Relaxed structures: P-3m1 MgI2(01-11) on P-4m2 AlInP2(100) [zincblende (110)]

5 cells of MgI2(01-11) on 7 of AlInP2(100), with [10-1-1] along [02-1]; the film is strained by +0.3% and −1.5% in the plane and +0.5% along its normal. The learned potential PET-MAD placed the film on the substrate, for up to three pairs of terminations. DFT then relaxed up to 6 Å on each side of the interface, with the rest of the substrate held and the rest of the film rigid, and the same atoms of each slab alone.

The interface (35 Al, 60 I, 35 In, 30 Mg and 70 P atoms), relaxed in r2SCAN+rVV10:
230
Lattice="-7.9992 5.688 0 -11.9988 -11.3759 0 0 0 51.2" pbc="T T F"
P -14.003 -7.438 6.7
P -10.004 -7.439 6.7
P -14.003 -1.75 6.7
P -10.004 -1.75 6.7
P -6.004 -1.75 6.7
P -2.005 -1.75 6.7
P -6.004 3.938 6.7
In -16.004 -6.11 7.282
In -12.005 -6.11 7.282
In -8.005 -6.11 7.282
In -12.005 -0.422 7.282
In -8.005 -0.422 7.282
In -4.005 -0.422 7.282
In -8.005 5.266 7.282
P -11.999 -9.848 8.838
Al -13.998 -8.556 8.788
Al -9.998 -8.556 8.788
P -15.999 -4.16 8.838
P -11.999 -4.16 8.838
P -8 -4.16 8.838
Al -13.998 -2.868 8.788
Al -9.998 -2.868 8.788
Al -5.999 -2.868 8.788
P -11.999 1.528 8.838
P -8 1.528 8.838
P -4 1.528 8.838
Al -9.998 2.82 8.788
Al -5.999 2.82 8.788
P -13.997 -7.271 10.831
P -9.998 -7.271 10.831
P -13.997 -1.583 10.831
P -9.998 -1.583 10.831
P -5.998 -1.583 10.831
P -1.998 -1.583 10.831
P -5.998 4.105 10.831
In -15.996 -5.705 10.878
In -11.996 -5.705 10.878
In -7.997 -5.705 10.878
In -11.996 -0.017 10.878
In -7.997 -0.017 10.878
In -3.997 -0.017 10.878
In -7.997 5.67 10.878
P -11.999 -9.826 12.846
Al -13.999 -8.532 12.846
Al -9.999 -8.532 12.846
P -15.998 -4.138 12.846
P -11.999 -4.138 12.846
P -7.999 -4.138 12.846
Al -13.999 -2.844 12.846
Al -9.999 -2.844 12.846
Al -5.999 -2.844 12.846
P -11.999 1.55 12.846
P -7.999 1.55 12.846
P -4 1.55 12.846
Al -9.999 2.844 12.846
Al -5.999 2.844 12.846
P -13.999 -7.238 14.846
P -9.999 -7.238 14.846
In -15.998 -5.688 14.846
In -11.999 -5.688 14.846
In -7.999 -5.688 14.846
P -13.999 -1.55 14.846
P -9.999 -1.55 14.846
P -5.999 -1.55 14.846
P -2 -1.55 14.846
In -11.999 0 14.846
In -7.999 0 14.846
In -4 0 14.846
In 0 0 14.846
P -5.999 4.138 14.846
P -11.999 -9.826 16.846
Al -13.999 -8.532 16.846
Al -9.999 -8.532 16.846
P -15.998 -4.138 16.846
P -11.999 -4.138 16.846
P -7.999 -4.138 16.846
Al -13.999 -2.844 16.846
Al -9.999 -2.844 16.846
Al -5.999 -2.844 16.846
P -11.999 1.55 16.846
P -7.999 1.55 16.846
P -4 1.55 16.846
Al -9.999 2.844 16.846
Al -5.999 2.844 16.846
P -13.999 -7.238 18.845
P -9.999 -7.238 18.845
In -15.998 -5.688 18.845
In -11.999 -5.688 18.845
In -7.999 -5.688 18.845
P -13.999 -1.55 18.845
P -9.999 -1.55 18.845
P -5.999 -1.55 18.845
P -2 -1.55 18.845
In -11.999 0 18.845
In -7.999 0 18.845
In -4 0 18.845
In 0 0 18.845
P -5.999 4.138 18.845
Al -13.99 -8.531 20.848
Al -10.015 -8.54 20.83
P -12.032 -4.154 20.842
P -8.01 -4.138 20.841
Al -14.039 -2.882 20.785
Al -10.031 -2.877 20.794
Al -6 -2.877 20.782
P -11.972 1.57 20.83
Al -9.964 2.852 20.849
P -12.007 -9.872 20.919
P -16.034 -4.185 20.904
P -3.983 1.519 20.898
P -7.971 1.55 20.853
Al -5.969 2.855 20.866
P -10.029 -7.135 22.738
P -14.054 -1.489 22.678
P -13.988 -7.182 22.812
P -5.973 -1.558 22.752
P -10.045 -1.546 22.751
In -8.018 -0.087 22.785
In -12.041 -0.023 22.787
In -8.032 -5.612 22.92
P -1.949 -1.588 22.914
In -3.953 -0.054 22.919
P -5.983 4.141 22.908
In -19.968 -5.669 23.025
In -15.987 -5.657 23.016
In -12.018 -5.579 22.96
Al -6.115 -3.203 24.376
Al -13.922 -2.916 24.511
Al -13.981 -8.645 24.641
Al -9.974 -8.52 24.608
Al -10.054 -3.035 24.56
Al -10.018 2.483 24.64
Al -6.002 2.562 24.664
P -7.995 1.297 24.875
P -12.09 1.404 24.907
P -11.936 -9.782 25.025
P -12.031 -4.171 25.047
P -8.077 -4.186 25.031
P -15.958 -4.03 24.989
P -3.947 1.426 24.956
I -14.213 -1.012 26.556
I -10.084 -6.933 26.821
I -14.272 -7.361 26.996
I -9.767 -1.662 27.125
Mg -11.816 0.219 27.21
I -6.306 3.216 27.326
Mg -7.95 0.69 27.364
Mg -15.645 -3.264 27.455
Mg -3.971 1.476 27.54
Mg -11.878 -9.018 27.566
I -10.237 2.49 27.657
I -5.637 -0.927 27.901
I -1.542 0.22 28.293
I -17.583 -4.846 28.507
I -13.245 -4.105 28.521
I -12.14 -0.314 30.232
I -8.087 -7.217 30.443
I -12.155 -8.15 30.545
I -8.199 0.839 30.476
I -4.248 2.053 30.549
Mg -13.672 -2.886 30.996
Mg -5.681 -0.423 31.039
Mg -1.68 0.801 31.12
Mg -17.66 -3.824 31.163
Mg -9.713 -1.5 31.205
I -7.171 -2.915 31.327
I -3.189 -1.783 31.413
I -11.009 -4.052 31.484
I -7.229 4.98 31.51
I -15.181 -5.351 31.575
I -9.819 -9.087 34.003
I -13.819 -2.262 34.003
I -9.819 -1.124 34.003
I -5.82 0.014 34.003
I -1.82 1.151 34.003
Mg -19.279 -5.916 34.309
Mg -15.279 -4.779 34.309
Mg -11.279 -3.641 34.309
Mg -7.28 -2.504 34.309
Mg -3.28 -1.366 34.309
I -16.738 -7.298 34.614
I -12.739 -6.16 34.614
I -8.739 -5.023 34.614
I -4.739 -3.885 34.614
I -8.739 2.94 34.614
I -19.388 -5.56 37.207
I -15.388 -4.423 37.207
I -11.388 -3.285 37.207
I -7.389 -2.147 37.207
I -3.389 -1.01 37.207
Mg -16.848 -6.94 37.512
Mg -12.848 -5.802 37.512
Mg -8.849 -4.665 37.512
Mg -4.849 -3.527 37.512
Mg -8.849 3.299 37.512
I -14.308 -8.322 37.817
I -10.308 -7.184 37.817
I -14.308 -0.358 37.817
I -10.308 0.779 37.817
I -6.308 1.917 37.817
I -16.953 -6.588 40.416
I -12.953 -5.451 40.416
I -8.953 -4.313 40.416
I -4.954 -3.175 40.416
I -8.953 3.65 40.416
Mg -14.411 -7.951 40.717
Mg -10.411 -6.814 40.717
Mg -6.412 -5.676 40.717
Mg -10.411 1.15 40.717
Mg -6.412 2.287 40.717
I -11.858 -9.367 40.899
I -15.857 -2.541 40.899
I -11.858 -1.403 40.899
I -7.858 -0.266 40.899
I -3.858 0.872 40.899
I -14.49 -7.663 43.612
I -10.491 -6.525 43.612
I -6.491 -5.388 43.612
I -10.491 1.438 43.612
I -6.491 2.576 43.612
Mg -11.916 -9.154 43.718
Mg -15.915 -2.329 43.718
Mg -11.916 -1.191 43.718
Mg -7.916 -0.053 43.718
Mg -3.917 1.084 43.718
I -17.458 -4.521 44.544
I -13.458 -3.384 44.544
I -9.459 -2.246 44.544
I -5.459 -1.109 44.544
I -1.46 0.029 44.544

The strained slab of P-3m1 MgI2(01-11) alone (60 I and 30 Mg atoms), relaxed in r2SCAN+rVV10:
90
Lattice="-7.9992 5.688 0 -11.9988 -11.3759 0 0 0 30.72" pbc="T T F"
I -14.669 -7.218 6.727
I -10.669 -6.08 6.728
I -6.67 -4.943 6.726
I -10.67 1.883 6.726
I -6.669 3.021 6.726
Mg -12.211 -8.272 7.55
Mg -8.213 -7.135 7.553
Mg -12.213 -0.31 7.553
Mg -8.213 0.828 7.555
Mg -4.212 1.965 7.554
I -17.64 -4.075 7.658
I -13.641 -2.938 7.658
I -9.641 -1.8 7.658
I -5.641 -0.662 7.657
I -1.639 0.477 7.658
I -12.28 -8.051 10.368
I -8.278 -6.915 10.369
I -12.277 -0.087 10.371
I -8.28 1.051 10.372
I -4.278 2.189 10.371
Mg -17.726 -3.778 10.547
Mg -13.724 -2.64 10.548
Mg -9.724 -1.502 10.548
Mg -5.726 -0.364 10.547
Mg -1.726 0.772 10.548
I -15.184 -5.139 10.855
I -11.182 -4.003 10.855
I -7.183 -2.866 10.855
I -3.185 -1.728 10.856
I -7.184 5.097 10.855
I -9.825 -9.101 13.454
I -13.824 -2.275 13.454
I -9.825 -1.137 13.454
I -5.825 0 13.454
I -1.825 1.138 13.454
Mg -19.284 -5.93 13.759
Mg -15.284 -4.792 13.759
Mg -11.285 -3.655 13.759
Mg -7.285 -2.517 13.759
Mg -3.285 -1.379 13.759
I -16.744 -7.312 14.064
I -12.744 -6.174 14.064
I -8.744 -5.036 14.064
I -4.745 -3.899 14.064
I -8.744 2.927 14.064
I -19.393 -5.574 16.657
I -15.393 -4.436 16.657
I -11.394 -3.299 16.657
I -7.394 -2.161 16.657
I -3.394 -1.023 16.657
Mg -16.854 -6.953 16.962
Mg -12.854 -5.816 16.962
Mg -8.854 -4.678 16.962
Mg -4.855 -3.541 16.962
Mg -8.854 3.285 16.962
I -14.313 -8.335 17.267
I -10.313 -7.197 17.267
I -14.313 -0.372 17.267
I -10.313 0.766 17.267
I -6.314 1.903 17.267
I -16.958 -6.602 19.867
I -12.958 -5.464 19.867
I -8.959 -4.327 19.867
I -4.959 -3.189 19.867
I -8.959 3.637 19.867
Mg -14.416 -7.965 20.167
Mg -10.417 -6.827 20.167
Mg -6.417 -5.69 20.167
Mg -10.417 1.136 20.167
Mg -6.417 2.274 20.167
I -11.863 -9.38 20.349
I -15.863 -2.555 20.349
I -11.863 -1.417 20.349
I -7.863 -0.279 20.349
I -3.864 0.858 20.349
I -14.496 -7.676 23.062
I -10.496 -6.539 23.062
I -6.497 -5.401 23.062
I -10.496 1.424 23.062
I -6.497 2.562 23.062
Mg -11.921 -9.168 23.168
Mg -15.921 -2.342 23.168
Mg -11.921 -1.204 23.168
Mg -7.922 -0.067 23.168
Mg -3.922 1.071 23.168
I -17.463 -4.535 23.994
I -13.464 -3.397 23.994
I -9.464 -2.26 23.994
I -5.465 -1.122 23.994
I -1.465 0.016 23.994

The interface (35 Al, 60 I, 35 In, 30 Mg and 70 P atoms), relaxed in r2SCAN+rVV10:
230
Lattice="-7.9992 5.688 0 -11.9988 -11.3759 0 0 0 51.2" pbc="T T F"
P -12.002 -9.929 6.648
P -16.001 -4.241 6.648
P -12.002 -4.241 6.648
P -8.002 -4.241 6.648
P -12.002 1.447 6.648
P -8.002 1.447 6.648
P -4.002 1.447 6.648
Al -14.001 -8.902 7.322
Al -10.001 -8.902 7.322
Al -14.001 -3.214 7.322
Al -10.001 -3.214 7.322
Al -6.002 -3.214 7.322
Al -10.001 2.474 7.322
Al -6.002 2.474 7.322
In -11.997 -11.355 8.773
In -15.997 -5.667 8.773
In -11.997 -5.667 8.773
In -7.998 -5.667 8.773
In -11.997 0.021 8.773
In -7.998 0.021 8.773
In -3.998 0.021 8.773
P -13.998 -7.213 8.941
P -9.999 -7.213 8.941
P -13.998 -1.525 8.941
P -9.999 -1.525 8.941
P -5.999 -1.525 8.941
P -2 -1.525 8.941
P -5.999 4.163 8.941
P -11.998 -9.85 10.86
Al -13.997 -8.547 10.917
Al -9.998 -8.547 10.917
P -15.997 -4.162 10.86
P -11.998 -4.162 10.86
P -7.998 -4.162 10.86
Al -13.997 -2.859 10.917
Al -9.998 -2.859 10.917
Al -5.998 -2.859 10.917
P -11.998 1.526 10.86
P -7.998 1.526 10.86
P -3.999 1.526 10.86
Al -9.998 2.829 10.917
Al -5.998 2.829 10.917
P -13.999 -7.238 12.889
P -9.999 -7.238 12.889
In -15.998 -5.688 12.889
In -11.999 -5.688 12.889
In -7.999 -5.688 12.889
P -13.999 -1.55 12.889
P -9.999 -1.55 12.889
P -5.999 -1.55 12.889
P -2 -1.55 12.889
In -11.999 0 12.889
In -7.999 0 12.889
In -4 0 12.889
In 0 0 12.889
P -5.999 4.138 12.889
P -11.999 -9.826 14.889
Al -13.999 -8.532 14.889
Al -9.999 -8.532 14.889
P -15.998 -4.138 14.889
P -11.999 -4.138 14.889
P -7.999 -4.138 14.889
Al -13.999 -2.844 14.889
Al -9.999 -2.844 14.889
Al -5.999 -2.844 14.889
P -11.999 1.55 14.889
P -7.999 1.55 14.889
P -4 1.55 14.889
Al -9.999 2.844 14.889
Al -5.999 2.844 14.889
P -13.999 -7.238 16.889
P -9.999 -7.238 16.889
In -15.998 -5.688 16.889
In -11.999 -5.688 16.889
In -7.999 -5.688 16.889
P -13.999 -1.55 16.889
P -9.999 -1.55 16.889
P -5.999 -1.55 16.889
P -2 -1.55 16.889
In -11.999 0 16.889
In -7.999 0 16.889
In -4 0 16.889
In 0 0 16.889
P -5.999 4.138 16.889
P -11.999 -9.826 18.889
Al -13.999 -8.532 18.889
Al -9.999 -8.532 18.889
P -15.998 -4.138 18.889
P -11.999 -4.138 18.889
P -7.999 -4.138 18.889
Al -13.999 -2.844 18.889
Al -9.999 -2.844 18.889
Al -5.999 -2.844 18.889
P -11.999 1.55 18.889
P -7.999 1.55 18.889
P -4 1.55 18.889
Al -9.999 2.844 18.889
Al -5.999 2.844 18.889
In -8.03 -5.716 20.846
P -9.979 -1.52 20.83
In -11.986 -11.36 20.922
P -14.029 -7.287 20.943
P -10.033 -7.254 20.874
In -16.008 -5.694 20.893
In -12.039 -5.717 20.857
P -1.982 -1.558 20.902
P -14.008 -1.541 20.85
P -5.966 -1.538 20.878
In -12.003 -0.016 20.859
In -7.968 0.003 20.878
In -3.964 0.032 20.938
P -6 4.105 20.937
P -16.022 -4.068 22.845
P -12.015 -4.079 22.783
P -8.037 -4.135 22.836
Al -6.014 -2.91 22.821
Al -10.02 -2.8 22.823
Al -10.024 -8.462 22.94
Al -14.01 -2.787 22.881
P -12 1.525 22.875
P -7.958 1.523 22.94
Al -9.988 2.78 22.876
P -12.009 -9.799 22.958
P -3.97 1.518 23.049
Al -5.962 2.83 22.988
Al -13.991 -8.483 23.053
In -8.008 -6.047 24.44
In -8.077 -0.393 24.547
In -11.913 -5.794 24.573
In -12.033 -0.313 24.582
In -15.962 -5.764 24.663
In -4.023 -0.374 24.748
In -7.983 5.478 24.717
P -10.064 -1.767 24.904
P -6.054 -1.816 24.897
P -1.95 -1.753 24.91
P -10.021 -7.341 25.002
P -13.94 -7.19 25.046
P -14.033 -1.716 24.956
P -5.926 4.079 24.982
I -12.176 -3.967 27.053
Mg -5.972 -2.817 27.35
I -16.214 -4.618 27.358
I -11.739 1.078 27.382
Mg -9.916 3.45 27.477
I -12.282 -11.102 27.629
Mg -17.891 -7.131 27.622
Mg -13.795 -6.297 27.681
I -4.306 -0.601 27.865
I -7.554 1.824 27.897
I -8.554 -2.267 28.051
I -7.42 -6.164 28.2
I -15.425 -8.497 28.285
Mg -9.829 -4.83 28.295
I -11.259 -7.465 28.421
I -10.022 3.49 30.59
I -18.063 -6.701 30.662
I -14.018 -5.552 30.694
I -5.923 -3.273 30.734
I -10.079 -4.399 31.029
Mg -7.451 -5.717 31.092
Mg -7.509 2.221 31.11
Mg -15.509 -7.992 31.153
Mg -11.524 -6.953 31.2
Mg -11.514 1.111 31.262
I -12.911 -1.428 31.382
I -8.978 -0.276 31.425
I -12.994 -9.458 31.492
I -8.908 -8.273 31.488
I -4.999 0.844 31.465
I -15.608 -7.636 34.049
I -11.608 -6.499 34.049
I -7.609 -5.361 34.049
I -11.608 1.465 34.049
I -7.609 2.602 34.049
Mg -13.068 -9.016 34.355
Mg -9.069 -7.878 34.355
Mg -13.068 -1.053 34.355
Mg -9.069 0.085 34.355
Mg -5.069 1.223 34.355
I -18.527 -4.71 34.66
I -14.527 -3.572 34.66
I -10.528 -2.434 34.66
I -6.528 -1.297 34.66
I -2.529 -0.159 34.66
I -13.177 -8.66 37.253
I -9.178 -7.522 37.253
I -13.177 -0.697 37.253
I -9.178 0.441 37.253
I -5.178 1.579 37.253
Mg -10.638 -10.039 37.558
Mg -14.637 -3.214 37.558
Mg -10.638 -2.076 37.558
Mg -6.638 -0.939 37.558
Mg -2.639 0.199 37.558
I -16.097 -5.733 37.863
I -12.097 -4.596 37.863
I -8.097 -3.458 37.863
I -4.098 -2.32 37.863
I -8.097 4.505 37.863
I -10.742 -9.688 40.463
I -14.742 -2.862 40.463
I -10.742 -1.725 40.463
I -6.743 -0.587 40.463
I -2.743 0.551 40.463
Mg -16.2 -5.363 40.763
Mg -12.2 -4.225 40.763
Mg -8.201 -3.088 40.763
Mg -4.201 -1.95 40.763
Mg -8.201 4.876 40.763
I -13.647 -6.778 40.945
I -9.647 -5.64 40.945
I -5.647 -4.503 40.945
I -9.647 2.323 40.945
I -5.647 3.46 40.945
I -16.279 -5.074 43.658
I -12.28 -3.937 43.658
I -8.28 -2.799 43.658
I -4.281 -1.661 43.658
I -8.28 5.164 43.658
Mg -13.705 -6.566 43.764
Mg -9.705 -5.428 43.764
Mg -5.706 -4.29 43.764
Mg -9.705 2.535 43.764
Mg -5.706 3.673 43.764
I -15.247 -8.758 44.59
I -11.248 -7.621 44.59
I -7.248 -6.483 44.59
I -11.248 0.342 44.59
I -7.248 1.48 44.59
